Relaxed structures from a DFT study of an O vacancy holding one H in amorphous In-Ga-Zn oxide (In:Ga:Zn = 2:1:2)

They can include metastable forms and reference structures, such as a clean host or a free molecule. Learned potentials proposed many of the starting structures, and made any amorphous part.

A periodic cell (Ga14HIn28O90Zn28, charge +1), relaxed in HSE06:
161
Lattice="12.618 0 0 0 12.618 0 0 0 12.618" pbc="T T T"
In 1.49 9.369 0.106
Zn 5.701 4.283 0.165
O 8.52 6.889 0.24
Ga 6.754 7.249 0.377
In 9.316 5.005 0.607
In 10.56 7.99 0.619
O 4.221 3.075 0.742
O 7.527 3.713 0.717
O 11.288 5.924 0.728
O 9.421 9.932 0.741
O 2.833 7.915 0.883
O 12.219 12.571 0.923
O 5.508 6.004 1.095
O 12.268 9.328 1.204
Zn 5.353 1.575 1.25
O 6.392 8.757 1.334
O 7.055 11.585 1.416
Ga 8.255 0.419 1.523
O 1.32 5.129 1.557
In 10.929 11.18 1.621
O 1.852 1.915 1.744
Ga 7.777 9.906 1.65
In 4.181 9.352 1.833
Zn 2.711 3.661 1.952
O 2.169 10.505 2.011
Zn 12.447 1.541 2.095
O 7.03 1.581 2.247
Zn 12.163 4.849 2.383
Zn 2.425 6.61 2.433
O 11.442 3.08 2.492
O 4.407 0.497 2.571
O 10.303 7.676 2.648
O 9.667 12.614 2.56
Ga 7.596 3.352 2.67
O 8.893 4.854 2.657
In 2.284 12.568 2.696
Zn 5.886 11.867 3.002
Zn 5.322 5.593 3.192
In 0.706 9.434 3.162
O 3.389 4.918 3.258
O 3.933 7.751 3.311
O 8.422 9.747 3.338
O 5.09 10.178 3.514
Ga 9.657 6.231 3.566
O 11.512 10.523 3.573
O 0.491 0.457 3.659
O 6.206 3.908 3.746
O 1.111 7.442 3.667
Zn 10.471 3.336 4.099
O 11.241 5.414 4.102
Zn 8.851 0.613 4.236
O 8.621 2.577 4.19
In 10.191 8.998 4.236
Zn 4.448 1.441 4.285
O 6.237 6.853 4.341
Ga 5.367 8.511 4.407
O 7.219 12.072 4.52
O 3.093 12.543 4.74
Ga 2.819 4.41 4.94
Ga 7.791 10.372 4.927
O 9.114 7.207 5.033
Zn 2.842 7.557 5.02
O 1.354 10.224 4.97
In 11.953 12.082 4.985
O 3.247 2.676 5.326
O 1.031 4.54 5.281
In 0.014 6.507 5.282
O 10.132 0.309 5.637
In 7.123 3.259 5.616
O 6.769 9.08 5.626
O 5.715 1.651 5.737
In 3.253 10.719 5.747
Ga 7.445 6.86 5.752
O 11.56 8.365 5.755
O 4.121 8.795 5.84
Zn 2.048 1.073 5.855
O 9.378 10.145 5.866
O 3.552 5.759 5.95
O 10.748 3.367 6.069
O 8.056 5.048 6.127
Zn 6.278 12.469 6.194
O 1.502 7.496 6.464
O 0.295 1.288 6.576
In 0.082 3.519 6.795
In 0.579 9.384 6.795
Zn 9.925 1.823 6.897
In 9.945 5.213 6.912
O 4.958 11.224 6.859
O 12.005 11.208 6.912
Zn 5.11 5.671 7.046
In 4.41 2.514 7.237
O 11.981 5.663 7.202
Zn 5.538 9.226 7.175
Zn 9.554 11.655 7.215
O 6.383 7.072 7.257
O 8.108 2.293 7.42
In 10.158 8.793 7.386
O 5.923 3.969 7.47
Zn 2.545 6.305 7.596
O 2.179 10.431 7.616
O 7.579 12.069 7.561
O 3.035 0.935 7.659
Ga 12.327 0.108 7.927
O 9.414 7 7.911
O 2.91 3.703 8.203
O 10.554 0.512 8.366
Zn 4.39 12.261 8.362
O 12.089 8.586 8.568
Ga 7.447 1.028 8.652
O 5.539 1.229 8.736
O 9.436 10.188 8.692
O 0.114 2.986 8.775
In 7.65 4.055 8.83
O 9.787 4.2 8.788
O 4.229 6.3 8.841
Ga 12.163 6.66 8.834
O 6.072 9.198 9.028
In 1.889 1.928 9.117
O 1.351 6.301 9.133
Zn 7.581 10.608 9.071
O 0.848 0.028 9.381
In 6.164 7.093 9.383
In 2.179 10.693 9.606
O 7.726 5.867 9.894
In 3.583 4.621 9.968
In 9.757 6.417 9.966
O 8.243 12.57 9.956
O 7.412 2.448 10.121
O 4.088 11.421 10.054
Ga 10.045 0.107 10.19
In 11.153 3.279 10.18
H 0.743 4.325 10.33
O 3.072 8.858 10.328
Zn 11.679 9.483 10.323
Ga 2.127 7.346 10.427
In 5.317 2.152 10.624
O 3.138 2.543 10.67
O 5.415 4.216 10.84
O 11.219 1.336 10.911
In 5.129 9.63 10.904
O 10.778 11.227 10.979
O 10.26 8.343 11.149
O 0.741 10.427 11.088
O 7.22 10.381 11.139
O 0.286 4.13 11.158
Zn 9.149 9.987 11.317
O 2.757 5.864 11.443
O 5.638 7.569 11.459
In 0.068 12.475 11.537
O 9.747 3.93 11.559
O 0.671 7.677 11.564
Zn 7.152 12.232 11.717
Zn 8.395 2.561 11.841
Zn 3.84 12.097 11.945
O 2.104 0.24 11.984
O 5.462 0.664 12.05
O 8.601 0.758 12.417
In 0.554 5.779 12.377
Zn 2.636 1.997 12.528
Zn 4.086 6.765 12.524
O 4.137 10.316 12.611

A periodic cell (Ga14HIn28O90Zn28, charge +1), relaxed in r2SCAN:
161
Lattice="12.618 0 0 0 12.618 0 0 0 12.618" pbc="T T T"
O 4.317 10.411 0.029
Zn 5.72 4.285 0.072
O 8.655 6.912 0.128
In 1.483 9.246 0.093
Ga 6.872 7.238 0.343
O 7.625 3.738 0.564
In 9.409 5.003 0.562
O 4.198 3.155 0.683
O 11.371 5.865 0.735
In 10.708 7.945 0.726
O 9.488 9.878 0.817
O 2.937 7.899 0.871
O 5.629 5.984 1.073
O 12.425 12.519 1.149
Zn 5.309 1.654 1.174
O 6.486 8.728 1.314
O 12.312 9.311 1.269
Ga 8.344 0.484 1.436
O 7.183 11.61 1.353
O 1.37 5.181 1.737
Ga 7.819 9.906 1.701
In 10.964 11.179 1.664
O 1.811 2.043 1.81
In 4.244 9.386 1.821
Zn 2.801 3.699 1.991
O 2.202 10.463 1.985
O 7.054 1.609 2.099
Zn 12.465 1.623 2.199
O 4.427 0.465 2.425
O 11.37 3.124 2.442
In 2.231 12.605 2.369
O 9.732 0.07 2.52
Zn 12.201 4.86 2.45
Zn 2.498 6.662 2.47
Ga 7.649 3.348 2.566
O 8.847 4.899 2.59
O 10.336 7.635 2.721
Zn 5.967 11.934 2.93
Zn 5.399 5.595 3.147
In 0.761 9.474 3.215
O 3.486 4.968 3.28
O 3.94 7.832 3.33
O 8.46 9.752 3.393
O 5.286 10.192 3.447
O 6.234 3.883 3.622
Ga 9.637 6.188 3.586
O 11.512 10.523 3.615
O 1.152 7.483 3.722
O 0.551 0.596 3.824
O 8.654 2.551 4.102
Zn 10.521 3.25 4.123
Zn 4.384 1.33 4.178
O 11.212 5.381 4.174
Zn 8.949 0.59 4.256
O 6.246 6.873 4.318
In 10.206 8.978 4.293
Ga 5.396 8.557 4.409
O 7.288 12.093 4.501
O 3.059 12.502 4.582
Ga 2.816 4.42 4.916
Ga 7.801 10.386 4.981
O 9.118 7.125 5.098
Zn 2.877 7.576 5.059
O 1.222 10.364 5.065
In 12.023 12.011 5.061
O 3.182 2.639 5.193
O 1.022 4.536 5.284
In 0.047 6.505 5.305
Zn 1.812 1.129 5.423
In 7.074 3.166 5.476
O 5.667 1.563 5.605
O 10.2 0.306 5.698
O 6.792 9.067 5.674
Ga 7.404 6.81 5.763
O 11.554 8.335 5.812
O 4.112 8.884 5.817
In 3.203 10.825 5.802
O 3.509 5.786 5.946
O 9.389 10.118 5.94
O 10.815 3.311 6.046
O 7.969 4.964 6.12
Zn 6.319 12.45 6.188
O 1.512 7.523 6.504
O 0.381 1.341 6.739
In 9.949 5.199 6.715
In 0.12 3.56 6.904
In 0.55 9.376 6.875
O 4.981 11.226 6.864
Zn 9.969 1.857 7.012
Zn 5.055 5.621 7.041
In 4.326 2.395 7.1
O 11.974 11.222 7.072
O 11.985 5.66 7.247
Zn 5.521 9.252 7.194
O 8.053 2.151 7.265
O 5.809 3.875 7.295
O 6.332 7.022 7.255
Zn 9.659 11.643 7.283
In 10.089 8.695 7.423
O 7.637 11.947 7.546
O 3.044 0.802 7.577
Zn 2.534 6.326 7.628
O 2.205 10.35 7.678
O 9.403 6.875 7.911
Ga 12.32 0.153 8.044
O 2.837 3.664 8.087
Zn 4.398 12.226 8.391
O 10.553 0.564 8.518
In 7.569 3.964 8.536
O 9.698 4.081 8.535
Ga 7.47 0.945 8.604
O 12.05 8.553 8.632
O 5.572 1.177 8.655
O 4.182 6.249 8.846
O 9.577 10.134 8.811
O 0.126 2.985 8.895
Ga 12.144 6.642 8.886
In 1.916 1.865 8.991
O 6.1 9.168 9.037
Zn 7.664 10.558 9.104
O 1.333 6.292 9.171
In 6.162 7.018 9.386
O 0.88 0.005 9.493
In 2.192 10.673 9.663
O 7.642 5.654 9.822
In 9.73 5.76 9.81
In 3.478 4.525 9.935
O 7.441 2.438 9.997
O 8.246 12.525 9.953
Zn 11.57 9.824 10.091
O 4.092 11.431 10.106
Ga 10.004 0.232 10.408
In 5.336 2.129 10.539
Ga 2.13 7.29 10.492
O 3.036 8.846 10.495
O 3.174 2.407 10.58
In 11.672 3.217 10.628
O 5.369 4.196 10.769
H 10.458 7.763 10.757
In 5.175 9.623 10.931
O 0.718 10.425 11.133
O 10.739 11.301 11.128
O 11.338 1.277 11.153
O 7.278 10.357 11.159
O 10.526 8.57 11.292
O 9.885 4.01 11.385
O 5.704 7.545 11.448
O 2.827 5.812 11.472
Zn 9.161 10.077 11.465
Zn 8.401 2.639 11.673
O 0.678 7.503 11.665
Zn 7.162 12.23 11.717
In 0.188 12.454 11.7
O 0.749 3.587 11.781
O 5.544 0.69 12.016
Zn 3.894 12.179 11.993
O 8.722 0.819 12.302
O 2.18 0.274 12.377
Zn 2.287 2.278 12.415
In 0.728 5.545 12.422
Zn 4.174 6.726 12.529

A periodic cell (Ga14HIn28O90Zn28, charge +1), relaxed in HSE06:
161
Lattice="12.618 0 0 0 12.618 0 0 0 12.618" pbc="T T T"
O 4.303 10.408 0.018
Zn 5.73 4.289 0.085
O 8.639 6.918 0.14
In 1.458 9.223 0.052
Ga 6.856 7.25 0.336
O 7.635 3.747 0.582
In 9.394 5.025 0.551
O 4.223 3.143 0.69
O 11.367 5.861 0.729
In 10.723 7.942 0.732
O 9.505 9.884 0.816
O 2.908 7.923 0.867
O 5.61 6 1.056
O 12.365 12.515 1.089
Zn 5.309 1.629 1.197
O 6.489 8.739 1.304
O 12.34 9.294 1.268
Ga 8.34 0.474 1.447
O 7.182 11.603 1.366
O 1.38 5.157 1.717
Ga 7.826 9.902 1.688
In 10.962 11.179 1.674
O 1.882 1.939 1.807
In 4.209 9.401 1.814
Zn 2.806 3.663 1.981
O 2.215 10.512 2.031
O 7.07 1.616 2.105
Zn 12.527 1.573 2.183
Zn 12.198 4.843 2.436
O 9.719 0.045 2.529
O 4.458 0.481 2.513
O 11.454 3.079 2.498
Zn 2.481 6.649 2.475
Ga 7.662 3.35 2.58
O 8.895 4.876 2.588
In 2.305 12.582 2.608
O 10.344 7.632 2.71
Zn 5.978 11.91 2.944
Zn 5.385 5.571 3.148
In 0.782 9.459 3.202
O 3.467 4.941 3.29
O 3.903 7.846 3.321
O 8.482 9.77 3.374
O 5.261 10.179 3.428
O 6.247 3.875 3.634
Ga 9.646 6.189 3.588
O 11.536 10.508 3.604
O 1.134 7.471 3.721
O 0.59 0.559 3.859
O 8.656 2.547 4.118
Zn 10.524 3.254 4.127
Zn 8.931 0.585 4.249
Zn 4.427 1.385 4.237
O 11.221 5.387 4.17
O 6.213 6.878 4.303
In 10.213 8.978 4.272
Ga 5.37 8.555 4.39
O 7.276 12.079 4.52
O 3.106 12.514 4.684
Ga 2.811 4.421 4.937
O 9.098 7.184 5.046
O 1.266 10.319 5.049
Ga 7.807 10.37 4.958
In 12.009 12.006 5.037
Zn 2.864 7.574 5.065
O 3.21 2.658 5.238
O 1.03 4.545 5.341
In 0.033 6.499 5.309
In 7.099 3.187 5.499
Zn 1.883 1.124 5.579
O 6.776 9.073 5.639
O 10.2 0.294 5.675
O 5.696 1.596 5.667
Ga 7.401 6.828 5.719
O 11.551 8.337 5.796
O 4.115 8.872 5.819
In 3.203 10.785 5.833
O 3.522 5.786 5.949
O 9.387 10.109 5.92
O 8.005 4.999 5.986
O 10.796 3.317 6.065
Zn 6.307 12.446 6.197
O 1.496 7.506 6.502
In 9.912 5.178 6.744
O 0.367 1.378 6.754
In 0.084 3.569 6.921
In 0.548 9.365 6.851
O 4.967 11.227 6.879
Zn 9.947 1.835 6.982
Zn 5.071 5.651 7.042
O 12.002 11.225 7.016
In 4.356 2.442 7.147
O 11.947 5.659 7.241
O 6.369 7.032 7.242
Zn 5.54 9.253 7.181
O 8.052 2.17 7.301
O 5.855 3.913 7.323
Zn 9.639 11.63 7.259
In 10.084 8.685 7.391
O 3.036 0.865 7.592
Zn 2.519 6.278 7.618
O 7.627 11.962 7.553
O 2.177 10.347 7.686
O 9.402 6.879 7.889
Ga 12.325 0.142 8.008
O 2.873 3.695 8.109
Zn 4.38 12.254 8.387
O 10.555 0.536 8.47
Ga 7.455 0.951 8.612
In 7.535 3.951 8.638
O 9.639 4.103 8.554
O 12.035 8.552 8.6
O 5.56 1.197 8.682
O 4.203 6.268 8.844
O 9.568 10.118 8.771
O 0.141 3.037 8.92
Ga 12.132 6.651 8.861
In 1.906 1.894 9.024
O 6.097 9.172 9.037
Zn 7.67 10.562 9.106
O 1.315 6.308 9.153
O 0.867 0.009 9.444
In 6.17 7.046 9.371
In 2.182 10.681 9.664
O 7.641 5.695 9.829
In 9.722 5.784 9.798
In 3.534 4.547 9.937
O 8.246 12.535 9.948
O 7.427 2.415 10.044
Zn 11.558 9.801 10.068
O 4.085 11.407 10.081
Ga 10.013 0.21 10.33
Ga 2.12 7.282 10.473
O 3.005 8.848 10.507
In 5.321 2.118 10.578
O 3.188 2.464 10.565
In 11.669 3.214 10.649
O 5.403 4.18 10.772
H 10.497 7.75 10.778
In 5.171 9.634 10.925
O 11.31 1.27 11.095
O 0.703 10.411 11.111
O 10.734 11.295 11.072
O 7.28 10.366 11.152
O 10.534 8.558 11.306
O 9.89 4.012 11.395
O 5.7 7.569 11.437
O 2.832 5.819 11.451
Zn 9.167 10.081 11.472
Zn 8.422 2.625 11.708
O 0.673 7.471 11.655
Zn 7.158 12.239 11.723
In 0.144 12.44 11.66
O 0.72 3.581 11.812
O 5.51 0.67 12.028
Zn 3.842 12.162 11.974
O 2.125 0.317 12.101
O 8.7 0.806 12.323
Zn 2.268 2.249 12.394
In 0.728 5.536 12.421
Zn 4.16 6.763 12.513

A periodic cell (Ga14HIn28O90Zn28, charge +1), relaxed in r2SCAN:
161
Lattice="12.618 0 0 0 12.618 0 0 0 12.618" pbc="T T T"
Zn 5.734 4.252 0.046
O 4.26 10.382 0.019
In 1.53 9.233 0.09
Ga 6.852 7.191 0.294
O 7.617 3.679 0.539
In 9.405 4.928 0.477
In 10.685 7.92 0.582
O 4.205 3.115 0.651
O 11.361 5.819 0.657
O 9.47 9.856 0.761
O 2.942 7.862 0.87
O 5.621 5.948 1.052
O 12.429 12.47 1.143
Zn 5.328 1.624 1.173
O 12.307 9.263 1.206
O 6.495 8.686 1.271
O 7.156 11.577 1.367
Ga 8.321 0.445 1.472
In 10.945 11.139 1.611
O 1.378 5.155 1.706
Ga 7.818 9.876 1.663
O 1.833 1.974 1.825
In 4.266 9.338 1.808
Zn 2.794 3.653 1.966
O 2.212 10.433 1.988
O 7.053 1.596 2.146
Zn 12.477 1.565 2.199
O 4.44 0.447 2.435
Zn 12.206 4.804 2.383
In 2.251 12.561 2.436
O 9.723 0.013 2.537
O 11.394 3.066 2.478
O 8.868 4.864 2.519
Zn 2.511 6.616 2.459
Ga 7.664 3.338 2.576
O 10.261 7.614 2.606
Zn 5.957 11.902 2.939
Zn 5.391 5.593 3.15
In 0.75 9.426 3.174
O 3.487 4.915 3.258
O 3.992 7.758 3.307
O 8.433 9.691 3.364
O 5.29 10.15 3.439
Ga 9.66 6.15 3.514
O 11.505 10.462 3.558
O 6.287 3.917 3.662
O 1.172 7.449 3.695
O 0.541 0.554 3.848
O 8.68 2.576 4.131
O 11.253 5.375 4.084
Zn 8.943 0.61 4.25
Zn 4.397 1.333 4.179
Zn 10.562 3.275 4.169
In 10.193 8.917 4.232
O 6.284 6.843 4.336
Ga 5.423 8.52 4.4
O 7.29 12.082 4.492
O 3.062 12.498 4.584
Ga 2.798 4.386 4.895
Ga 7.814 10.374 4.943
Zn 2.888 7.553 5.034
O 1.247 10.307 5.019
In 11.975 11.939 5.007
O 9.158 7.018 5.089
O 3.173 2.613 5.181
O 1.014 4.515 5.31
In 0.046 6.477 5.273
Zn 1.795 1.113 5.438
In 7.107 3.196 5.52
O 5.68 1.591 5.603
O 10.207 0.325 5.683
O 6.832 9.043 5.669
Ga 7.426 6.838 5.795
O 11.563 8.322 5.759
O 4.128 8.86 5.785
In 3.213 10.8 5.771
O 3.507 5.758 5.906
O 9.431 10.148 5.853
O 10.782 3.396 6.113
Zn 6.31 12.467 6.167
O 7.959 4.987 6.329
O 1.518 7.48 6.469
O 0.413 1.382 6.792
In 9.944 5.311 6.826
In 0.59 9.338 6.845
O 4.988 11.219 6.832
Zn 9.969 1.865 6.988
In 0.112 3.58 6.961
Zn 5.039 5.636 7.009
O 12.002 11.184 7.004
In 4.317 2.4 7.094
Zn 5.519 9.245 7.168
Zn 9.595 11.679 7.24
O 8.069 2.211 7.278
O 5.776 3.891 7.327
O 11.974 5.679 7.253
O 6.297 7.043 7.251
In 10.178 8.813 7.398
O 7.608 12.008 7.539
O 3.06 0.793 7.566
Zn 2.487 6.222 7.582
O 2.23 10.334 7.644
O 9.378 7.036 7.941
Ga 12.34 0.096 7.994
O 2.788 3.674 8.044
Zn 4.424 12.221 8.371
O 10.585 0.541 8.463
Ga 7.476 1.01 8.603
O 9.664 4.039 8.605
In 7.509 4.089 8.59
O 12.086 8.55 8.611
O 5.573 1.187 8.655
O 9.49 10.21 8.726
O 4.144 6.24 8.824
Ga 12.127 6.609 8.934
In 1.895 1.839 8.959
O 0.133 3.019 8.965
O 6.062 9.186 9.019
Zn 7.605 10.584 9.058
O 1.331 6.259 9.151
In 6.081 7.045 9.375
O 0.886 12.575 9.452
H 9.791 4.115 9.571
In 2.2 10.668 9.629
O 7.69 5.816 9.827
In 3.459 4.509 9.905
O 8.279 12.592 9.943
O 7.429 2.497 9.987
In 9.649 6.588 10.056
O 4.094 11.433 10.088
Ga 10.075 0.121 10.3
Zn 11.649 9.573 10.268
Ga 2.149 7.285 10.434
O 3.056 8.837 10.443
In 5.332 2.135 10.536
O 3.178 2.41 10.533
O 5.374 4.22 10.729
In 11.76 3.141 10.761
In 5.165 9.638 10.922
O 11.351 1.183 11.135
O 10.297 8.382 11.131
O 0.752 10.376 11.128
O 7.26 10.38 11.113
O 10.773 11.203 11.079
O 9.906 3.89 11.324
O 2.817 5.806 11.442
O 5.662 7.548 11.436
Zn 9.151 9.992 11.369
O 0.69 7.52 11.615
Zn 8.424 2.545 11.661
Zn 7.196 12.237 11.694
In 0.197 12.385 11.689
O 0.813 3.562 11.871
O 5.552 0.682 12.003
Zn 3.901 12.171 11.979
O 2.176 0.266 12.291
O 8.709 0.772 12.353
Zn 2.321 2.239 12.404
In 0.75 5.566 12.396
Zn 4.162 6.688 12.515
O 8.61 6.804 12.588

A periodic cell (Ga14HIn28O90Zn28, charge +1), relaxed in HSE06:
161
Lattice="12.618 0 0 0 12.618 0 0 0 12.618" pbc="T T T"
O 8.595 6.806 0.004
O 4.277 10.388 0.017
Zn 5.736 4.255 0.061
In 1.495 9.214 0.072
Ga 6.838 7.198 0.295
In 9.395 4.941 0.465
O 7.624 3.689 0.552
In 10.686 7.911 0.58
O 4.22 3.104 0.663
O 11.356 5.814 0.652
O 9.48 9.86 0.767
O 2.92 7.885 0.863
O 5.601 5.961 1.039
O 12.374 12.463 1.094
Zn 5.329 1.601 1.188
O 12.315 9.247 1.211
O 6.496 8.693 1.266
O 7.158 11.573 1.377
Ga 8.319 0.437 1.475
In 10.939 11.134 1.626
O 1.387 5.139 1.69
Ga 7.819 9.873 1.656
O 1.885 1.896 1.82
In 4.241 9.347 1.8
Zn 2.798 3.627 1.964
O 2.212 10.465 2.007
O 7.07 1.603 2.149
Zn 12.526 1.525 2.186
Zn 12.205 4.79 2.374
O 4.461 0.458 2.501
O 11.466 3.031 2.527
O 8.919 4.835 2.518
Zn 2.497 6.609 2.46
O 9.71 12.611 2.541
Ga 7.678 3.339 2.587
O 10.271 7.613 2.596
In 2.308 12.54 2.593
Zn 5.964 11.88 2.947
Zn 5.379 5.575 3.155
In 0.764 9.418 3.168
O 3.47 4.895 3.273
O 3.966 7.769 3.297
O 8.451 9.7 3.348
O 5.275 10.135 3.418
Ga 9.674 6.15 3.506
O 11.523 10.452 3.556
O 6.309 3.919 3.674
O 1.159 7.443 3.693
O 0.577 0.514 3.868
O 8.682 2.576 4.148
O 11.264 5.38 4.082
Zn 8.922 0.607 4.24
Zn 4.425 1.367 4.228
Zn 10.565 3.279 4.173
In 10.196 8.911 4.214
O 6.256 6.842 4.334
Ga 5.405 8.517 4.386
O 7.278 12.069 4.507
O 3.1 12.5 4.662
Ga 2.797 4.391 4.921
Ga 7.819 10.362 4.923
O 9.14 7.047 5.044
Zn 2.877 7.557 5.035
O 1.294 10.264 5.005
In 11.955 11.946 4.984
O 3.193 2.628 5.217
In 0.038 6.474 5.276
O 1.022 4.524 5.358
Zn 1.841 1.113 5.526
In 7.126 3.209 5.538
O 6.822 9.047 5.64
O 10.202 0.317 5.661
O 5.702 1.617 5.651
O 11.56 8.323 5.742
Ga 7.425 6.839 5.768
O 4.131 8.854 5.784
O 9.431 10.139 5.833
In 3.215 10.771 5.803
O 3.516 5.764 5.915
O 10.773 3.4 6.131
Zn 6.301 12.463 6.178
O 7.973 5.003 6.285
O 1.503 7.476 6.465
O 0.398 1.405 6.789
In 0.586 9.337 6.82
O 4.978 11.218 6.849
In 9.925 5.291 6.859
Zn 9.957 1.849 6.966
In 0.09 3.583 6.972
Zn 5.052 5.654 7.017
O 12.031 11.195 6.953
In 4.337 2.428 7.13
O 11.95 5.679 7.246
O 6.321 7.055 7.243
Zn 5.539 9.242 7.157
Zn 9.58 11.671 7.22
O 8.073 2.228 7.301
O 5.802 3.914 7.358
In 10.174 8.806 7.364
O 7.604 12.024 7.546
O 3.054 0.837 7.582
Zn 2.488 6.224 7.582
O 2.206 10.326 7.654
O 9.379 7.043 7.915
Ga 12.351 0.093 7.964
O 2.823 3.687 8.071
O 10.591 0.52 8.424
Zn 4.409 12.24 8.374
Ga 7.468 1.02 8.609
In 7.489 4.088 8.65
O 9.63 4.061 8.638
O 12.07 8.559 8.579
O 5.567 1.199 8.676
O 9.488 10.198 8.687
O 4.165 6.256 8.827
Ga 12.123 6.626 8.908
In 1.897 1.855 8.991
O 0.147 3.041 8.974
O 6.061 9.189 9.021
O 1.32 6.287 9.137
Zn 7.615 10.593 9.062
In 6.092 7.071 9.365
O 0.882 12.575 9.413
H 9.78 4.131 9.599
In 2.187 10.665 9.633
O 7.697 5.852 9.816
In 3.502 4.527 9.906
O 8.283 12.605 9.937
O 7.418 2.49 10.01
In 9.659 6.608 10.02
O 4.082 11.409 10.071
Ga 10.081 0.105 10.244
Zn 11.618 9.566 10.238
Ga 2.135 7.282 10.434
O 3.191 2.449 10.528
O 3.032 8.837 10.459
In 5.324 2.133 10.557
O 5.395 4.21 10.736
In 11.756 3.125 10.762
In 5.162 9.645 10.917
O 10.763 11.197 11.035
O 11.339 1.171 11.085
O 10.282 8.375 11.139
O 0.736 10.361 11.115
O 7.26 10.392 11.104
O 9.919 3.877 11.34
O 2.817 5.807 11.426
O 5.664 7.564 11.426
Zn 9.151 9.999 11.389
O 0.682 7.491 11.62
Zn 8.432 2.541 11.679
Zn 7.188 12.248 11.692
In 0.164 12.369 11.661
O 0.784 3.556 11.884
O 5.525 0.675 12.006
Zn 3.862 12.158 11.96
O 2.134 0.293 12.097
O 8.69 0.767 12.364
Zn 2.311 2.219 12.389
In 0.745 5.551 12.395
Zn 4.151 6.72 12.497
